Relaxed structures from a DFT study of these cases:
- the reaction Hhfac → hfac* + H* (by O-H scission, opening one of the surface's Si-N bonds; Hhfac = hexafluoroacetylacetone (enol)) on amorphous Si3N4 with 4.3 NH2 and 4.3 NH per nm²
- the reaction NH2* + Hhfac → hfac* + NH3 (Hhfac = hexafluoroacetylacetone (enol)) on amorphous Si3N4 with 4.3 NH2 and 4.3 NH per nm²
- hexafluoroacetylacetone (enol) adsorbed on amorphous Si3N4 with 4.3 NH2 and 4.3 NH per nm²
- the reaction Hhfac → C5HO2F6* + H* (Hhfac = hexafluoroacetylacetone (enol)) on amorphous Si3N4 with 4.3 NH2 and 4.3 NH per nm²

They can include metastable forms and reference structures, such as a clean host or a free molecule. Learned potentials proposed many of the starting structures, and made any amorphous part.

A slab (C5F6H30N46O2Si31), relaxed in r2SCAN+rVV10 with the first 39 atoms held:
120
Lattice="10.7284 0 0 0.5929 10.8538 0 0 0 30" pbc="T T F"
H 2.188 4.547 6
H 5.754 2.33 6.18
H 10.494 4.26 6.169
H 3.997 7.335 6.398
H 6.981 8.052 6.418
H 3.483 2.948 6.589
H 6.258 10.457 6.727
H 5.228 4.858 6.786
Si 1.007 4.578 6.898
H 1.956 8.568 7.009
H 10.335 1.802 7.178
N 3.734 6.919 7.282
Si 5.192 1.868 7.478
N 3.711 2.662 7.536
N 8.811 6.255 7.483
H 2.967 10.382 7.474
N 5.474 0.144 7.553
H 8.732 0.884 7.606
H 11.187 8.916 7.608
N 0.959 6.191 7.706
Si 7.428 7.49 7.714
N 8.138 0.096 7.828
Si 4.791 5.75 7.882
Si 2.231 7.385 7.867
N 10.335 8.554 8.019
N 1.193 3.546 8.276
Si 10.277 6.88 8.401
N 3.258 10.443 8.433
Si 10.619 2.415 8.501
N 6.178 6.616 8.522
Si 6.696 0.455 8.708
N 6.376 2.136 8.84
Si 2.89 3.427 8.774
Si 9.291 9.658 8.783
Si 8.696 4.95 8.914
N 7.897 8.588 8.904
N 9.094 3.269 8.985
N 3.942 4.813 9.137
N 2.371 7.853 9.543
Si 2.254 0.801 9.61
N 0.535 1.13 9.565
Si 3.474 9.26 9.636
Si 7.495 3.032 9.836
N 9.798 5.966 9.781
N 7.271 4.739 9.881
N 3.066 2.265 10.002
N 4.975 8.646 10.014
Si 6.642 8.914 10.04
Si 6.428 6.197 10.214
N 7.109 10.529 10.342
N 9.663 10.488 10.326
Si 3.913 5.099 10.823
N 3.396 10.57 10.821
Si 10.538 0.244 10.911
Si 1.955 7.066 11.096
N 7.038 7.587 11.095
N 5.014 6.28 11.233
N 2.283 5.345 11.254
Si 10.026 5.753 11.44
N 7.783 2.478 11.459
Si 8.425 10.33 11.516
Si 3.646 2.458 11.625
N 4.615 3.804 11.619
Si 4.71 7.928 11.62
N 0.999 9.694 11.688
N 10.521 4.123 11.802
N 11.1 7.066 11.752
N 3.041 7.969 12.135
N 4.752 1.275 12.204
Si 4.444 10.698 12.184
N 10.462 1.368 12.257
Si 9.418 2.8 12.276
Si 1.438 4.28 12.392
Si 10.626 8.582 12.442
N 8.948 8.863 12.381
Si 6.46 1.788 12.55
H 5.065 4.017 12.507
N 8.701 6.007 12.487
N 2.213 2.714 12.595
Si 7.914 7.502 12.552
N 5.281 9.273 12.574
N 7.383 0.393 12.888
Si 2.161 9.26 12.941
Si 1.206 1.461 13.212
H 8.624 5.349 13.255
N 2.965 10.837 13.309
H 5.697 9.115 13.485
N 6.172 2.871 13.838
H 7.92 10.727 13.75
N 9.038 3.236 13.91
N 0.816 8.783 13.909
N 1.386 4.939 13.981
N 7.05 7.6 14.035
H 1.265 5.941 14.054
H 6.938 3.406 14.223
H 3.314 10.828 14.284
H 9.874 3.589 14.372
H 6.569 6.781 14.378
H 8.679 2.479 14.482
H 5.494 2.584 14.532
H 2.117 4.648 14.614
H 0.902 8.165 14.701
N 0.794 1.728 14.84
H 7.492 8.088 14.801
F 4.372 6.157 14.865
O 3.309 8.751 14.95
H 0.081 1.134 15.241
O 4.169 0.399 15.409
H 1.546 1.864 15.501
C 4.184 8.359 15.742
C 4.138 6.84 16.012
F 7.751 10.769 16.014
C 5.395 10.471 16.134
F 2.918 6.471 16.439
C 5.181 9.102 16.379
C 6.075 0.203 16.795
F 6.017 1.53 16.905
F 5.033 6.406 16.912
H 5.844 8.596 17.065
F 6.925 10.551 18.009

A slab (H28N46Si31), relaxed in r2SCAN+rVV10 with the first 39 atoms held:
105
Lattice="10.7284 0 0 0.5929 10.8538 0 0 0 30" pbc="T T F"
H 2.188 4.547 6
H 5.754 2.33 6.18
H 10.494 4.26 6.169
H 3.997 7.335 6.398
H 6.981 8.052 6.418
H 3.483 2.948 6.589
H 6.258 10.457 6.727
H 5.228 4.858 6.786
Si 1.007 4.578 6.898
H 1.956 8.568 7.009
H 10.335 1.802 7.178
N 3.734 6.919 7.282
Si 5.192 1.868 7.478
N 3.711 2.662 7.536
N 8.811 6.255 7.483
H 2.967 10.382 7.474
N 5.474 0.144 7.553
H 8.732 0.884 7.606
H 11.187 8.916 7.608
N 0.959 6.191 7.706
Si 7.428 7.49 7.714
N 8.138 0.096 7.828
Si 4.791 5.75 7.882
Si 2.231 7.385 7.867
N 10.335 8.554 8.019
N 1.193 3.546 8.276
Si 10.277 6.88 8.401
N 3.258 10.443 8.433
Si 10.619 2.415 8.501
N 6.178 6.616 8.522
Si 6.696 0.455 8.708
N 6.376 2.136 8.84
Si 2.89 3.427 8.774
Si 9.291 9.658 8.783
Si 8.696 4.95 8.914
N 7.897 8.588 8.904
N 9.094 3.269 8.985
N 3.942 4.813 9.137
N 2.371 7.853 9.543
Si 2.262 0.795 9.617
N 0.541 1.138 9.561
Si 3.485 9.262 9.629
Si 7.499 3.027 9.84
N 9.796 5.969 9.783
N 7.276 4.74 9.897
N 3.079 2.261 9.998
N 4.979 8.625 9.997
Si 6.638 8.918 10.039
Si 6.423 6.198 10.214
N 7.103 10.531 10.344
N 9.649 10.523 10.317
Si 3.922 5.09 10.825
N 3.427 10.559 10.808
Si 10.532 0.269 10.905
Si 1.965 7.062 11.102
N 7.032 7.589 11.098
N 5.012 6.281 11.248
N 2.298 5.337 11.285
Si 10.03 5.746 11.438
N 7.795 2.452 11.458
Si 8.427 10.339 11.509
Si 3.655 2.448 11.624
N 4.641 3.788 11.597
Si 4.702 7.943 11.612
N 0.963 9.674 11.609
N 10.51 4.111 11.783
N 11.109 7.046 11.76
N 3.035 7.985 12.143
N 4.74 1.268 12.248
N 10.504 1.356 12.276
Si 9.449 2.757 12.271
Si 4.376 10.703 12.267
Si 1.427 4.237 12.368
Si 10.636 8.571 12.421
N 8.958 8.859 12.372
Si 6.455 1.771 12.543
H 5.108 4.004 12.473
N 8.738 6.033 12.522
Si 7.915 7.511 12.541
N 2.221 2.706 12.577
N 5.264 9.275 12.584
Si 2.142 9.358 12.835
N 7.39 0.386 12.901
H 8.511 5.3 13.183
Si 1.304 1.395 13.275
N 2.942 10.811 13.318
H 5.758 9.117 13.456
H 7.864 10.668 13.725
N 6.214 2.888 13.822
N 9.07 3.217 13.91
N 0.86 8.799 13.875
N 1.292 4.834 13.999
N 7.022 7.626 14.03
H 1 5.801 14.074
H 7.023 3.356 14.208
H 6.362 6.879 14.216
H 9.842 3.752 14.299
H 8.875 2.435 14.526
H 5.488 2.693 14.493
H 2.119 4.695 14.566
H 0.972 8.118 14.611
H 7.611 7.735 14.846
N 1.021 1.711 14.929
H 0.576 2.564 15.227
H 0.764 0.927 15.509

A slab (H28N46Si31), relaxed in r2SCAN+rVV10 with the first 39 atoms held:
105
Lattice="10.7284 0 0 0.5929 10.8538 0 0 0 30" pbc="T T F"
H 2.188 4.547 6
H 5.754 2.33 6.18
H 10.494 4.261 6.169
H 3.997 7.335 6.398
H 6.981 8.052 6.417
H 3.483 2.948 6.589
H 6.258 10.457 6.727
H 5.228 4.859 6.786
Si 1.007 4.577 6.898
H 1.956 8.568 7.009
H 10.335 1.802 7.178
N 3.734 6.919 7.282
Si 5.192 1.868 7.478
N 3.711 2.662 7.536
N 8.811 6.255 7.483
H 2.967 10.382 7.474
N 5.474 0.144 7.553
H 8.732 0.884 7.606
H 11.187 8.916 7.608
N 0.959 6.191 7.706
Si 7.428 7.49 7.714
N 8.138 0.096 7.828
Si 4.791 5.75 7.882
Si 2.231 7.385 7.867
N 10.335 8.554 8.019
N 1.193 3.546 8.275
Si 10.277 6.88 8.401
N 3.258 10.443 8.433
Si 10.619 2.415 8.501
N 6.178 6.616 8.522
Si 6.697 0.455 8.707
N 6.376 2.136 8.839
Si 2.889 3.427 8.774
Si 9.291 9.658 8.783
Si 8.696 4.95 8.914
N 7.897 8.588 8.904
N 9.094 3.269 8.985
N 3.942 4.813 9.137
N 2.371 7.853 9.543
Si 2.26 0.795 9.617
N 0.538 1.135 9.56
Si 3.486 9.261 9.628
Si 7.498 3.029 9.837
N 9.8 5.963 9.785
N 7.273 4.739 9.89
N 3.071 2.263 10.003
N 4.979 8.625 9.999
Si 6.639 8.916 10.039
Si 6.425 6.198 10.215
N 7.101 10.53 10.344
N 9.644 10.518 10.316
Si 3.916 5.097 10.823
N 3.428 10.558 10.807
Si 10.524 0.267 10.898
Si 1.961 7.068 11.099
N 7.038 7.588 11.096
N 5.013 6.282 11.248
N 2.291 5.345 11.27
Si 10.039 5.742 11.446
N 7.79 2.459 11.457
Si 8.424 10.338 11.511
Si 3.646 2.449 11.63
N 4.624 3.793 11.603
Si 4.701 7.942 11.614
N 0.965 9.682 11.613
N 10.531 4.11 11.808
N 11.108 7.056 11.755
N 3.034 7.987 12.147
N 4.74 1.27 12.244
N 10.479 1.356 12.268
Si 9.44 2.778 12.272
Si 4.38 10.704 12.261
Si 1.454 4.261 12.396
Si 10.636 8.574 12.422
N 8.957 8.863 12.377
Si 6.452 1.777 12.538
H 5.094 4.015 12.475
N 8.721 6.016 12.502
Si 7.921 7.504 12.539
N 2.218 2.696 12.599
N 5.266 9.275 12.583
Si 2.144 9.364 12.841
N 7.385 0.391 12.9
Si 1.264 1.387 13.235
H 8.608 5.336 13.245
N 2.949 10.826 13.315
H 5.757 9.114 13.456
H 7.84 10.666 13.717
N 6.206 2.885 13.819
N 9.035 3.223 13.906
N 0.859 8.807 13.876
N 1.448 4.981 13.963
H 1.664 5.963 14.04
N 7.035 7.625 14.033
H 6.966 3.442 14.179
H 6.406 6.858 14.242
H 9.869 3.56 14.381
H 8.663 2.46 14.459
H 5.438 2.75 14.456
H 0.949 8.128 14.618
H 1.832 4.449 14.727
N 0.771 1.76 14.848
H 7.628 7.775 14.84
H 10.662 1.269 15.133
H 1.492 1.554 15.529

A slab (H28N46Si31), relaxed in r2SCAN+rVV10 with the first 39 atoms held:
105
Lattice="10.7284 0 0 0.5929 10.8538 0 0 0 30" pbc="T T F"
H 2.188 4.547 6
H 5.754 2.33 6.18
H 10.494 4.26 6.169
H 3.997 7.335 6.398
H 6.981 8.052 6.418
H 3.483 2.948 6.589
H 6.258 10.457 6.727
H 5.228 4.858 6.786
Si 1.007 4.578 6.898
H 1.956 8.568 7.009
H 10.335 1.802 7.178
N 3.734 6.919 7.282
Si 5.192 1.868 7.478
N 3.711 2.662 7.536
N 8.811 6.255 7.483
H 2.967 10.382 7.474
N 5.474 0.144 7.553
H 8.732 0.884 7.606
H 11.187 8.916 7.608
N 0.959 6.191 7.706
Si 7.428 7.49 7.714
N 8.138 0.096 7.828
Si 4.791 5.75 7.882
Si 2.231 7.385 7.867
N 10.335 8.554 8.019
N 1.193 3.546 8.276
Si 10.277 6.88 8.401
N 3.258 10.443 8.433
Si 10.619 2.415 8.501
N 6.178 6.616 8.522
Si 6.696 0.455 8.708
N 6.376 2.136 8.84
Si 2.89 3.427 8.774
Si 9.291 9.658 8.783
Si 8.696 4.95 8.914
N 7.897 8.588 8.904
N 9.094 3.269 8.985
N 3.942 4.813 9.137
N 2.371 7.853 9.543
Si 2.262 0.795 9.617
N 0.54 1.135 9.559
Si 3.485 9.262 9.629
Si 7.498 3.028 9.838
N 9.795 5.971 9.783
N 7.275 4.74 9.894
N 3.077 2.261 9.999
N 4.979 8.626 9.998
Si 6.638 8.918 10.039
Si 6.423 6.198 10.214
N 7.103 10.531 10.345
N 9.648 10.518 10.317
Si 3.919 5.091 10.826
N 3.427 10.559 10.809
Si 10.529 0.269 10.902
Si 1.965 7.062 11.102
N 7.033 7.589 11.097
N 5.012 6.28 11.247
N 2.295 5.337 11.281
Si 10.032 5.746 11.437
N 7.793 2.457 11.459
Si 8.427 10.337 11.511
Si 3.647 2.446 11.629
N 4.63 3.788 11.604
Si 4.704 7.942 11.611
N 0.964 9.679 11.617
N 10.513 4.111 11.775
N 11.11 7.048 11.761
N 3.037 7.985 12.143
N 4.74 1.269 12.248
N 10.492 1.36 12.268
Si 9.448 2.766 12.263
Si 4.38 10.702 12.265
Si 1.428 4.236 12.371
Si 10.637 8.571 12.425
N 8.959 8.859 12.376
Si 6.455 1.773 12.541
H 5.101 4.006 12.477
N 8.731 6.027 12.513
Si 7.916 7.509 12.541
N 2.209 2.693 12.581
N 5.268 9.274 12.582
Si 2.146 9.356 12.838
N 7.389 0.388 12.9
H 8.538 5.308 13.198
Si 1.284 1.377 13.268
N 2.952 10.812 13.322
H 5.755 9.114 13.458
H 7.866 10.673 13.726
N 6.219 2.889 13.82
N 9.087 3.234 13.905
N 0.865 8.795 13.877
N 1.303 4.846 13.992
N 7.028 7.621 14.033
H 1.139 5.84 14.08
H 7.012 3.393 14.191
H 6.381 6.865 14.228
H 9.859 3.764 14.304
H 8.817 2.483 14.528
H 5.484 2.717 14.488
H 2.04 4.558 14.621
H 0.973 8.115 14.615
H 7.62 7.746 14.844
N 0.947 1.615 14.928
H 0.161 2.16 15.239
H 1.067 0.791 15.496

A slab (C5F6H27N45O2Si31), relaxed in r2SCAN+rVV10 with the first 39 atoms held:
116
Lattice="10.7284 0 0 0.5929 10.8538 0 0 0 30" pbc="T T F"
H 2.188 4.547 6
H 5.754 2.33 6.18
H 10.494 4.26 6.169
H 3.997 7.335 6.398
H 6.981 8.052 6.418
H 3.483 2.948 6.589
H 6.258 10.457 6.727
H 5.228 4.858 6.786
Si 1.007 4.578 6.898
H 1.956 8.568 7.009
H 10.335 1.802 7.178
N 3.734 6.919 7.282
Si 5.192 1.868 7.478
N 3.711 2.662 7.536
N 8.811 6.255 7.483
H 2.967 10.382 7.474
N 5.474 0.144 7.553
H 8.732 0.884 7.606
H 11.187 8.916 7.608
N 0.959 6.191 7.706
Si 7.428 7.49 7.714
N 8.138 0.096 7.828
Si 4.791 5.75 7.882
Si 2.231 7.385 7.867
N 10.335 8.554 8.019
N 1.193 3.546 8.276
Si 10.277 6.88 8.401
N 3.258 10.443 8.433
Si 10.619 2.415 8.501
N 6.178 6.616 8.522
Si 6.696 0.455 8.708
N 6.376 2.136 8.84
Si 2.89 3.427 8.774
Si 9.291 9.658 8.783
Si 8.696 4.95 8.914
N 7.897 8.588 8.904
N 9.094 3.269 8.985
N 3.942 4.813 9.137
N 2.371 7.853 9.543
Si 2.263 0.794 9.615
N 0.539 1.13 9.554
Si 3.486 9.26 9.63
Si 7.498 3.031 9.842
N 9.794 5.971 9.783
N 7.273 4.742 9.888
N 3.076 2.262 10
N 4.98 8.626 9.997
Si 6.638 8.92 10.038
Si 6.426 6.202 10.216
N 7.102 10.532 10.35
N 9.642 10.503 10.316
Si 3.926 5.091 10.826
N 3.424 10.56 10.812
Si 10.521 0.253 10.883
Si 1.969 7.057 11.1
N 7.029 7.597 11.107
N 5.015 6.281 11.245
N 2.3 5.335 11.275
Si 10.028 5.744 11.438
N 7.796 2.477 11.464
Si 8.421 10.311 11.52
Si 3.663 2.449 11.621
N 4.637 3.793 11.61
Si 4.714 7.942 11.618
N 0.963 9.676 11.617
N 10.518 4.114 11.787
N 0.387 7.038 11.764
N 3.04 7.985 12.136
N 4.745 1.272 12.242
N 10.49 1.355 12.248
Si 9.44 2.777 12.277
Si 4.39 10.707 12.263
Si 1.431 4.251 12.376
Si 10.644 8.559 12.426
N 8.973 8.844 12.376
H 5.116 4.001 12.483
N 8.715 6.01 12.501
Si 6.466 1.766 12.552
N 2.214 2.7 12.573
Si 7.918 7.503 12.554
N 5.243 9.274 12.601
Si 2.151 9.35 12.83
N 7.337 0.339 12.884
Si 1.28 1.378 13.155
H 8.576 5.326 13.234
N 2.932 10.831 13.313
H 5.836 9.144 13.414
H 7.622 0.031 13.803
N 6.248 2.881 13.831
N 9.115 3.167 13.935
N 0.878 8.784 13.878
N 1.334 4.842 13.998
N 7.034 7.627 14.029
H 1.061 5.809 14.113
H 7.085 3.317 14.201
H 9.91 3.667 14.327
H 6.438 6.857 14.3
H 8.961 2.351 14.523
H 5.572 2.647 14.542
H 2.124 4.637 14.595
H 1.007 8.086 14.597
O 0.808 1.662 14.757
H 7.559 7.948 14.83
O 9.084 0.335 15.432
F 3.344 1.99 15.39
C 1.228 0.985 15.801
C 10.453 10.591 16.148
C 2.639 1.304 16.298
F 8.792 8.884 16.359
C 0.488 0.096 16.496
F 3.325 0.199 16.614
F 10.823 8.311 16.852
C 9.939 9.324 16.883
H 1.548 10.434 17.324
F 2.576 2.067 17.409
F 9.715 9.617 18.177

A slab (C5F6H27N45O2Si31), relaxed in r2SCAN+rVV10 with the first 39 atoms held:
116
Lattice="10.7284 0 0 0.5929 10.8538 0 0 0 30" pbc="T T F"
H 2.188 4.547 6
H 5.754 2.33 6.18
H 10.494 4.26 6.169
H 3.997 7.335 6.398
H 6.981 8.052 6.418
H 3.483 2.948 6.589
H 6.258 10.457 6.727
H 5.228 4.858 6.786
Si 1.007 4.578 6.898
H 1.956 8.568 7.009
H 10.335 1.802 7.178
N 3.734 6.919 7.282
Si 5.192 1.868 7.478
N 3.711 2.662 7.536
N 8.811 6.255 7.483
H 2.967 10.382 7.474
N 5.474 0.144 7.553
H 8.732 0.884 7.606
H 11.187 8.916 7.608
N 0.959 6.191 7.706
Si 7.428 7.49 7.714
N 8.138 0.096 7.828
Si 4.791 5.75 7.882
Si 2.231 7.385 7.867
N 10.335 8.554 8.019
N 1.193 3.546 8.276
Si 10.277 6.88 8.401
N 3.258 10.443 8.433
Si 10.619 2.415 8.501
N 6.178 6.616 8.522
Si 6.696 0.455 8.708
N 6.376 2.136 8.84
Si 2.89 3.427 8.774
Si 9.291 9.658 8.783
Si 8.696 4.95 8.914
N 7.897 8.588 8.904
N 9.094 3.269 8.985
N 3.942 4.813 9.137
N 2.371 7.853 9.543
Si 2.262 0.794 9.615
N 0.538 1.129 9.555
Si 3.487 9.259 9.63
Si 7.498 3.031 9.842
N 9.795 5.971 9.784
N 7.274 4.743 9.888
N 3.075 2.261 10
N 4.98 8.627 9.998
Si 6.638 8.92 10.038
Si 6.427 6.202 10.216
N 9.642 10.501 10.318
N 7.103 10.532 10.35
Si 3.927 5.092 10.826
N 3.422 10.559 10.812
Si 10.52 0.253 10.886
Si 1.97 7.057 11.1
N 7.03 7.597 11.106
N 5.015 6.282 11.245
N 2.301 5.335 11.277
Si 10.027 5.742 11.438
N 7.797 2.476 11.464
Si 8.422 10.309 11.521
Si 3.665 2.45 11.62
N 4.642 3.792 11.605
Si 4.715 7.942 11.618
N 0.958 9.677 11.625
N 10.518 4.112 11.784
N 0.388 7.036 11.766
N 3.04 7.985 12.135
N 4.745 1.272 12.242
N 10.492 1.355 12.251
Si 9.44 2.777 12.275
Si 4.386 10.709 12.265
Si 1.432 4.252 12.378
Si 10.644 8.555 12.432
N 8.973 8.842 12.381
H 5.119 4.001 12.48
N 8.714 6.008 12.5
Si 6.466 1.764 12.551
N 2.22 2.703 12.577
Si 7.917 7.501 12.555
N 5.242 9.277 12.6
Si 2.152 9.35 12.828
N 7.337 0.337 12.885
Si 1.282 1.381 13.158
H 8.578 5.324 13.235
N 2.927 10.832 13.312
H 5.823 9.141 13.419
H 7.635 0.032 13.8
N 6.249 2.881 13.829
N 9.112 3.17 13.934
N 0.889 8.768 13.885
N 1.322 4.848 13.996
N 7.021 7.614 14.025
H 1.044 5.813 14.108
H 7.084 3.323 14.197
H 9.91 3.667 14.326
H 6.448 6.826 14.297
H 8.953 2.355 14.521
H 5.567 2.657 14.538
H 2.086 4.633 14.62
H 1.046 8.031 14.558
O 0.818 1.719 14.746
H 7.527 7.959 14.827
O 9.164 0.22 15.382
F 3.494 1.718 15.505
C 1.219 1.132 15.851
F 9.268 8.509 16.004
C 10.581 10.51 16.071
C 2.508 1.709 16.417
C 0.551 0.16 16.501
C 10.182 9.162 16.726
F 2.303 2.991 16.782
F 0.498 8.337 16.912
H 1.601 10.57 17.374
F 2.946 1.044 17.491
F 9.649 9.41 17.938

A slab (H28N46Si31), relaxed in r2SCAN+rVV10 with the first 39 atoms held:
105
Lattice="10.7284 0 0 0.5929 10.8538 0 0 0 30" pbc="T T F"
H 2.188 4.547 6
H 5.754 2.33 6.18
H 10.494 4.26 6.169
H 3.997 7.335 6.398
H 6.981 8.052 6.418
H 3.483 2.948 6.589
H 6.258 10.457 6.727
H 5.228 4.858 6.786
Si 1.007 4.578 6.898
H 1.956 8.568 7.009
H 10.335 1.802 7.178
N 3.734 6.919 7.282
Si 5.192 1.868 7.478
N 3.711 2.662 7.536
N 8.811 6.255 7.483
H 2.967 10.382 7.474
N 5.474 0.144 7.553
H 8.732 0.884 7.606
H 11.187 8.916 7.608
N 0.959 6.191 7.706
Si 7.428 7.49 7.714
N 8.138 0.096 7.828
Si 4.791 5.75 7.882
Si 2.231 7.385 7.867
N 10.335 8.554 8.019
N 1.193 3.546 8.276
Si 10.277 6.88 8.401
N 3.258 10.443 8.433
Si 10.619 2.415 8.501
N 6.178 6.616 8.522
Si 6.696 0.455 8.708
N 6.376 2.136 8.84
Si 2.89 3.427 8.774
Si 9.291 9.658 8.783
Si 8.696 4.95 8.914
N 7.897 8.588 8.904
N 9.094 3.269 8.985
N 3.942 4.813 9.137
N 2.371 7.853 9.543
Si 2.26 0.795 9.616
N 0.538 1.137 9.562
Si 3.485 9.261 9.629
Si 7.496 3.029 9.838
N 9.804 5.959 9.787
N 7.274 4.741 9.892
N 3.076 2.261 9.996
N 4.979 8.626 9.999
Si 6.638 8.917 10.039
Si 6.423 6.199 10.215
N 7.101 10.53 10.344
N 9.643 10.52 10.316
Si 3.917 5.099 10.822
N 3.425 10.559 10.807
Si 10.523 0.268 10.898
Si 1.962 7.07 11.101
N 7.037 7.589 11.097
N 5.012 6.284 11.248
N 2.291 5.348 11.266
N 7.788 2.46 11.458
Si 10.04 5.742 11.45
Si 8.422 10.339 11.511
Si 3.653 2.448 11.62
N 4.631 3.793 11.596
Si 4.699 7.945 11.614
N 0.963 9.683 11.611
N 10.531 4.113 11.834
N 11.108 7.057 11.759
N 3.032 7.995 12.141
N 4.74 1.269 12.238
N 10.479 1.355 12.27
Si 9.434 2.774 12.275
Si 4.377 10.706 12.262
Si 1.47 4.263 12.397
Si 10.634 8.577 12.423
N 8.956 8.863 12.376
Si 6.447 1.776 12.541
H 5.078 4.028 12.475
N 8.729 6.024 12.513
Si 7.918 7.507 12.541
N 2.223 2.694 12.58
N 5.262 9.278 12.586
Si 2.143 9.368 12.838
N 7.383 0.391 12.899
Si 1.269 1.399 13.224
H 8.581 5.321 13.229
N 2.943 10.832 13.316
H 5.764 9.12 13.453
H 7.842 10.671 13.719
N 6.191 2.855 13.842
N 9.001 3.2 13.908
N 0.857 8.816 13.876
N 1.62 4.983 13.955
N 7.027 7.63 14.031
H 1.305 5.936 14.058
H 6.901 3.478 14.19
H 6.368 6.886 14.228
H 8.553 2.441 14.412
H 5.35 2.805 14.393
H 9.848 3.422 14.423
H 0.962 8.15 14.627
H 1.351 4.417 14.748
N 0.783 1.831 14.831
H 7.615 7.757 14.846
H 10.741 1.27 15.175
H 1.544 1.739 15.494

A slab (C5F6H30N46O2Si31), relaxed in r2SCAN+rVV10 with the first 39 atoms held:
120
Lattice="10.7284 0 0 0.5929 10.8538 0 0 0 30" pbc="T T F"
H 2.188 4.547 6
H 5.754 2.33 6.18
H 10.494 4.26 6.169
H 3.997 7.335 6.398
H 6.981 8.052 6.418
H 3.483 2.948 6.589
H 6.258 10.457 6.727
H 5.228 4.858 6.786
Si 1.007 4.578 6.898
H 1.956 8.568 7.009
H 10.335 1.802 7.178
N 3.734 6.919 7.282
Si 5.192 1.868 7.478
N 3.711 2.662 7.536
N 8.811 6.255 7.483
H 2.967 10.382 7.474
N 5.474 0.144 7.553
H 8.732 0.884 7.606
H 11.187 8.916 7.608
N 0.959 6.191 7.706
Si 7.428 7.49 7.714
N 8.138 0.096 7.828
Si 4.791 5.75 7.882
Si 2.231 7.385 7.867
N 10.335 8.554 8.019
N 1.193 3.546 8.275
Si 10.277 6.88 8.401
N 3.258 10.443 8.433
Si 10.619 2.415 8.501
N 6.178 6.616 8.522
Si 6.696 0.455 8.708
N 6.376 2.136 8.839
Si 2.89 3.427 8.774
Si 9.291 9.658 8.783
Si 8.696 4.95 8.914
N 7.897 8.588 8.904
N 9.094 3.269 8.985
N 3.942 4.813 9.137
N 2.371 7.853 9.543
Si 2.253 0.8 9.609
N 0.534 1.13 9.564
Si 3.474 9.26 9.635
Si 7.496 3.031 9.836
N 9.798 5.966 9.783
N 7.271 4.739 9.881
N 3.065 2.264 10.002
N 4.976 8.646 10.014
Si 6.642 8.913 10.04
Si 6.429 6.197 10.214
N 7.108 10.529 10.342
N 9.659 10.491 10.326
Si 3.914 5.099 10.823
N 3.394 10.569 10.822
Si 10.534 0.248 10.909
Si 1.956 7.064 11.096
N 7.04 7.586 11.094
N 5.015 6.28 11.233
N 2.283 5.343 11.253
Si 10.024 5.754 11.442
N 7.785 2.478 11.459
Si 8.423 10.33 11.518
Si 3.648 2.458 11.623
N 4.617 3.803 11.616
Si 4.711 7.929 11.618
N 0.993 9.693 11.677
N 10.52 4.124 11.808
N 11.1 7.065 11.754
N 3.042 7.968 12.134
N 4.754 1.275 12.197
Si 4.448 10.698 12.183
N 10.465 1.368 12.258
Si 9.417 2.799 12.279
Si 1.438 4.279 12.393
Si 10.625 8.581 12.444
N 8.947 8.863 12.387
Si 6.461 1.788 12.549
H 5.07 4.011 12.504
N 8.702 6.009 12.492
N 2.216 2.714 12.596
Si 7.909 7.503 12.556
N 5.285 9.274 12.571
N 7.384 0.394 12.889
Si 2.159 9.268 12.917
Si 1.209 1.462 13.213
H 8.619 5.347 13.256
N 2.969 10.833 13.308
H 5.668 9.114 13.496
N 6.169 2.874 13.836
H 7.911 10.727 13.75
N 9.036 3.232 13.913
N 0.83 8.788 13.904
N 1.39 4.932 13.985
N 7.036 7.594 14.034
H 1.202 5.923 14.062
H 6.938 3.404 14.22
H 3.318 10.812 14.282
H 9.874 3.578 14.377
H 6.537 6.783 14.371
H 8.677 2.472 14.482
H 5.505 2.569 14.536
H 2.168 4.701 14.587
H 0.929 8.167 14.693
N 0.797 1.725 14.841
H 7.459 8.086 14.808
O 3.347 8.749 14.993
F 4.436 6.115 15.184
O 4.271 0.368 15.342
H 0.108 1.112 15.253
H 1.541 1.913 15.498
C 4.172 8.384 15.846
F 7.799 10.815 15.992
C 5.452 10.469 16.135
C 4.052 6.893 16.228
F 2.777 6.571 16.498
C 5.184 9.128 16.462
C 6.127 0.215 16.79
F 6.042 1.541 16.916
H 5.802 8.646 17.205
F 4.796 6.527 17.282
F 7.006 10.558 17.994
